Relaxed structures: amorphous Si56Mg32Al12 oxide

A learned potential made each cell by melting and quenching, and DFT then relaxed it at 0 K.

A cell of the glass, with its volume free (Al4Mg12O60Si21), relaxed in r2SCAN+rVV10:
97
Lattice="10.692 0 0 0 10.692 0 0 0 10.692" pbc="T T T"
O 4.714 0.723 0.423
O 10.587 10.615 0.593
Si 1.088 6.738 0.769
Al 3.945 9.645 0.805
O 10.567 5.631 0.924
O 3.952 7.867 0.907
O 0.561 8.233 0.975
Al 7.788 3.287 1.165
O 6.043 3.256 1.326
O 2.395 10.141 1.408
Mg 8.242 8.215 1.491
Si 0.871 9.75 1.585
O 8.432 1.799 1.742
O 8.193 4.941 1.715
O 4.433 5.351 1.663
O 2.076 6.356 2.04
Si 3.684 6.749 1.977
Mg 5.131 1.233 2.159
Si 9.54 5.664 2.212
O 5.048 9.865 2.297
Si 5.061 4.043 2.355
O 7.643 9.946 2.545
O 9.431 7.188 2.638
O 6.645 7.621 2.573
O 4.016 2.791 2.738
Si 8.007 0.858 2.987
Si 6.26 9.111 3.035
O 0.359 9.787 3.13
O 6.544 1.379 3.487
O 4.084 7.19 3.527
O 10.09 4.893 3.57
O 1.49 2.074 3.69
O 5.844 4.503 3.703
Si 2.894 2.706 4.036
Mg 6.22 6.407 4.088
Mg 10.349 8.207 4.085
O 9.051 0.825 4.186
Mg 0.297 0.76 4.405
Mg 1.34 5.193 4.387
O 2.932 4.222 4.53
O 3.168 9.684 4.459
Si 4.108 8.391 4.645
O 5.693 8.88 4.614
Mg 6.371 2.899 4.684
O 8.533 8.378 4.845
O 3.716 1.594 5.005
Si 9.396 4.481 5.05
O 8.259 3.381 5.055
O 1.158 7.076 5.076
Si 3.283 0.161 5.636
O 0.156 4.152 5.713
O 8.927 5.81 5.841
Mg 8.472 1.51 5.972
O 3.664 7.561 5.993
O 6.381 6.34 6.07
O 1.74 0.232 6.187
O 6.301 1.719 6.239
Si 8.786 9.082 6.223
O 10.4 9.424 6.222
O 10.348 1.71 6.424
Si 2.059 7.279 6.401
O 8.022 10.398 6.666
Si 7.808 6.408 6.847
O 4.245 10.242 6.756
Si 0.388 3.042 6.931
Mg 6.148 10.376 7.031
O 1.952 3.016 7.146
Si 0.916 9.932 7.195
O 1.94 6.026 7.414
O 8.488 7.863 7.4
O 1.841 8.592 7.363
Si 6.16 2.32 7.726
Mg 5.463 5.56 7.735
O 5.047 3.525 7.817
O 7.736 2.667 7.984
Mg 4.266 8.584 8.12
O 10.174 3.679 8.185
O 7.437 5.659 8.245
O 6.191 8.821 8.235
Al 3.227 3.12 8.287
O 4.117 6.668 8.612
O 0.493 10.416 8.649
O 5.761 1.032 8.67
Si 2.694 5.939 8.898
O 3.258 1.584 9.001
Si 9.005 2.899 8.989
Al 7.682 8.533 9.04
O 2.943 4.437 9.338
O 8.75 9.805 9.515
Si 4.379 0.628 9.559
O 9.592 1.56 9.578
O 3.919 9.753 9.62
Si 10.023 0.027 9.777
O 1.736 6.641 10
Mg 8.08 5.655 10.119
O 8.356 3.728 10.223
O 7.894 7.49 10.428

A cell of the glass, with its volume free (Al6Mg12O63Si21), relaxed in r2SCAN+rVV10:
102
Lattice="10.9343 0 0 0 10.9343 0 0 0 10.9343" pbc="T T T"
Mg 7.059 1.989 0.014
O 6.195 7.771 0.047
O 1.189 2.098 0.269
O 2.167 7.992 0.286
O 3.299 3.909 0.376
O 10.432 8.023 0.497
Si 4.775 4.37 0.824
O 1.007 5.795 0.812
O 8.341 9.692 0.75
O 10.797 10.67 0.759
O 8.807 2.075 0.948
O 3.489 10.107 0.934
O 5.708 3.022 1.098
O 6.25 0.186 1.152
Si 9.927 9.389 1.188
O 7.307 5.866 1.314
Mg 1.523 0.566 1.539
Mg 4.645 1.277 1.509
Si 2.931 8.706 1.534
Si 7.408 10.336 1.971
Mg 5.84 7.279 2.092
O 4.9 5.277 2.169
Si 1.052 5.202 2.303
O 3.007 1.462 2.425
O 3.916 7.805 2.413
Si 8.687 1.947 2.578
Mg 6.776 4.464 2.611
O 1.77 9.238 2.566
O 2.164 4.162 2.679
O 9.816 9.133 2.748
O 10.427 4.989 2.783
O 6.815 9.054 2.754
O 8.25 0.388 2.923
O 10.083 2.301 3.31
O 7.568 2.82 3.328
O 0.628 0.335 3.412
Al 2.74 2.743 3.538
O 1.268 6.355 3.602
Si 1.409 9.975 3.94
Mg 3.373 6.623 3.977
Si 10.657 5.847 4.162
Si 0.157 1.608 4.359
O 4.225 2.988 4.428
Al 9.644 8.648 4.352
O 7.003 5.002 4.505
O 9.593 6.945 4.529
O 5.935 7.337 4.465
Al 6.645 8.943 4.495
O 1.444 2.466 4.681
O 2.66 10.486 4.841
O 0.425 9.047 4.868
O 5.258 9.889 4.883
O 8.226 9.217 5.246
Mg 7.383 3.269 5.276
O 4.461 5.442 5.321
O 10.796 4.795 5.363
Si 6.071 5.983 5.353
O 3.003 8.111 5.422
Si 3.834 9.559 5.5
O 10.391 0.997 5.663
Si 4.381 3.81 5.782
Al 1.413 8.449 6.27
O 8.975 3.276 6.602
O 5.783 3.528 6.551
O 3.04 3.693 6.703
Si 10.217 4.329 6.763
O 0.696 7.029 6.829
O 6.539 6.139 6.884
Al 9.846 1.704 7.14
O 4.018 9.729 7.106
Mg 8.508 9.771 7.124
O 8.294 0.841 7.32
O 0.369 3.219 7.34
O 0.986 9.742 7.321
O 2.057 1.241 7.394
Si 1.992 2.845 7.569
O 5.749 0.703 7.655
O 9.836 5.491 7.796
O 6.69 9.142 7.828
O 9.341 8.081 7.904
Si 5.353 10.083 7.947
Si 10.543 6.974 8.013
Mg 7.51 7.316 8.027
Si 1.178 0.111 8.213
Mg 6.544 4.534 8.27
Si 7.11 1.25 8.393
O 10.668 0.897 8.582
O 7.073 2.759 8.985
O 2.27 3.225 9.097
O 7.524 5.986 9.402
O 0.477 6.905 9.383
O 4.875 9.963 9.497
O 1.911 10.628 9.567
O 7.404 0.379 9.719
Al 3.48 10.697 10.22
O 5.439 5.173 10.472
Mg 6.612 9.642 10.468
O 3.737 1.475 10.567
Si 2.574 2.664 10.583
Mg 10.357 1.342 10.687
Si 6.727 6.234 10.78
Si 0.78 7.186 10.932

A cell of the glass, with its volume free (Al4Mg12O60Si21), relaxed in r2SCAN+rVV10:
97
Lattice="10.7155 0 0 0 10.7155 0 0 0 10.7155" pbc="T T T"
Mg 4.834 5.693 0.041
O 9.778 0.41 0.161
Si 1.837 6.328 0.209
O 1.193 4.813 0.274
O 9.517 3.135 0.64
O 4.332 3.82 0.626
Mg 2.379 3.252 0.76
O 1.062 1.792 0.884
Si 5.655 2.89 0.925
O 2.089 9.602 0.884
Si 5.438 10.456 0.882
O 5.173 1.334 0.953
Si 10.142 1.726 1.043
O 7.547 7.232 1.369
O 6.894 10.053 1.398
O 2.353 6.518 1.754
O 5.143 6.168 1.958
O 4.512 9.655 2.001
Si 2.866 9.905 2.206
O 6.237 3.142 2.412
O 9.576 1.36 2.533
Si 6.573 6.644 2.51
O 2.927 0.735 2.647
O 2.629 3.376 2.739
Mg 3.697 5.09 3.032
Al 1.688 7.39 3.099
O 7.383 5.403 3.165
O 10.667 7.531 3.162
Si 2.345 1.972 3.449
Mg 5.992 9.823 3.438
O 2.342 9.009 3.472
Si 6.562 4.092 3.651
O 6.411 7.738 3.777
Si 10.177 0.892 3.937
O 10.271 9.992 4.022
O 0.884 1.66 4.073
O 6.555 0.846 4.17
O 2.702 6.568 4.335
O 5.185 4.462 4.42
Si 10.096 8.425 4.366
O 7.591 3.362 4.712
O 3.258 1.881 4.879
O 8.612 8.111 4.96
O 4.576 9.936 5.027
O 9.131 1.358 5.071
Si 7.567 1.714 5.072
O 2.494 4.323 5.276
Si 7.161 7.458 5.286
Mg 2.239 9.291 5.517
O 0.418 8.061 5.614
Mg 5.087 1.083 5.652
O 10.169 5.512 5.714
Si 2.766 5.833 5.764
O 7.143 5.978 5.897
Si 2.757 2.934 6.005
Mg 8.584 4.641 6.23
O 6.287 8.377 6.309
Mg 5.592 4.804 6.405
Si 4.893 9.197 6.433
O 6.857 1.688 6.519
Si 0.089 6.687 6.539
O 1.299 10.55 6.527
O 4.078 5.922 6.673
O 1.478 2.688 6.9
O 4.141 2.933 6.899
O 1.681 6.328 6.915
O 3.537 8.496 6.921
O 5.174 10.475 7.435
O 9.733 0.85 7.671
Si 0.391 0.09 7.797
O 7.868 3.875 7.9
O 10.03 7.087 7.859
Mg 8.162 1.807 8.049
Mg 3.201 7.003 8.127
Si 1.282 2.678 8.508
Si 4.257 3.102 8.561
O 5.23 4.388 8.639
Si 5.635 0.289 8.908
O 1.316 1.094 8.874
O 0.061 3.586 8.919
O 0.328 9.546 8.878
O 4.869 1.716 9.034
O 2.732 3.26 9.143
O 7.201 0.439 9.175
Al 6.971 4.434 9.267
Al 10.306 8.021 9.276
O 6.664 6.131 9.889
O 3.181 6.389 9.965
O 8.661 8.208 10.011
O 5.054 9.998 10.069
O 9.074 5.62 10.346
Al 10.272 4.357 10.418
O 0.722 7.307 10.364
Mg 0.983 10.69 10.514
O 6.772 3.293 10.56
Si 8.016 6.803 10.585
Mg 8.191 10.123 10.6

A cell of the glass, with its volume free (Al4Mg12O60Si21), relaxed in r2SCAN+rVV10:
97
Lattice="10.5522 0 0 0 10.5522 0 0 0 10.5522" pbc="T T T"
O 6.209 2.381 0.023
O 3.687 3.979 0.242
O 6.378 8.205 0.298
O 10.288 10.403 0.68
O 1.972 5.836 0.852
O 4.472 6.53 1.049
O 0.249 7.972 0.963
O 9.892 2.242 1.088
O 7.021 5.703 1.095
Si 3.443 5.289 1.265
Si 6.003 6.924 1.251
O 5.235 0.105 1.387
Si 6.033 1.645 1.463
Si 10.141 3.892 1.532
O 2.762 1.042 1.676
Si 10.131 9.295 1.822
Mg 6.95 9.587 1.889
Al 0.806 6.526 1.957
O 7.441 1.026 2.098
O 9.948 5.546 2.12
Si 3.773 10.549 2.241
Mg 3.056 2.804 2.26
O 8.673 8.963 2.288
O 1.017 3.584 2.393
O 3.136 9.056 2.445
O 5.215 2.586 2.453
O 8.7 3.561 2.553
O 3.609 4.679 2.721
Mg 8.101 5.361 2.71
O 6.215 7.719 2.741
O 0.597 9.606 3.025
Al 8.709 1.85 3.062
O 1.517 7.193 3.375
Si 1.897 8.744 3.487
O 4.4 0.214 3.727
O 10.287 1.887 3.937
Mg 5.065 3.936 3.856
O 6.503 5.404 3.866
Si 0.918 3.034 3.954
Si 5.994 6.905 4.176
O 2.436 2.641 4.319
O 4.403 6.952 4.516
O 7.94 1.648 4.789
O 0.263 4.133 4.966
O 2.174 9.247 5.01
Si 4.839 0.784 5.12
O 5.157 2.358 5.261
Mg 9.29 2.983 5.477
O 6.78 7.486 5.494
O 6.092 10.472 5.647
O 4.423 4.586 5.725
Si 3.926 6.115 5.832
Si 7.462 0.712 6.063
O 3.558 0.64 6.152
Mg 3.325 2.792 6.171
O 2.43 6.284 6.346
Si 2.327 10.119 6.334
O 8.017 4.183 6.369
Mg 1.08 4.86 6.545
Mg 6.007 3.526 6.7
O 8.485 10.311 6.76
O 1.102 0.447 6.903
O 4.853 6.775 7.076
Si 6.467 7.182 7.077
O 1.691 3.026 7.19
O 6.956 1.801 7.335
O 9.776 2.284 7.275
O 2.736 9.076 7.539
Si 0.745 1.837 7.7
Si 8.584 4.954 7.695
O 7.639 6.275 7.719
O 10.198 5.18 7.898
O 4.454 3.076 8.114
O 6.512 8.404 8.125
Mg 2.912 7.05 8.167
Al 8.366 2.263 8.33
Mg 8.257 9.822 8.585
O 2.592 5.044 8.752
O 8.058 3.919 8.9
Mg 5.324 1.445 9.014
O 3.612 0.612 9.062
Si 3.027 9.733 9.074
Si 4.01 4.277 9.162
O 5.323 5.198 9.219
O 1.138 7.033 9.177
O 9.609 8.691 9.223
O 0.725 1.599 9.325
O 8.774 1.069 9.513
Al 0.914 5.3 9.484
O 4.176 8.571 9.471
Si 5.776 8.924 9.49
O 6.388 10.384 9.473
Si 0.444 8.341 9.842
O 1.68 9.411 9.867
Mg 6.689 4.313 10.282
Si 10.125 1.221 10.425
O 10.47 4.37 10.534
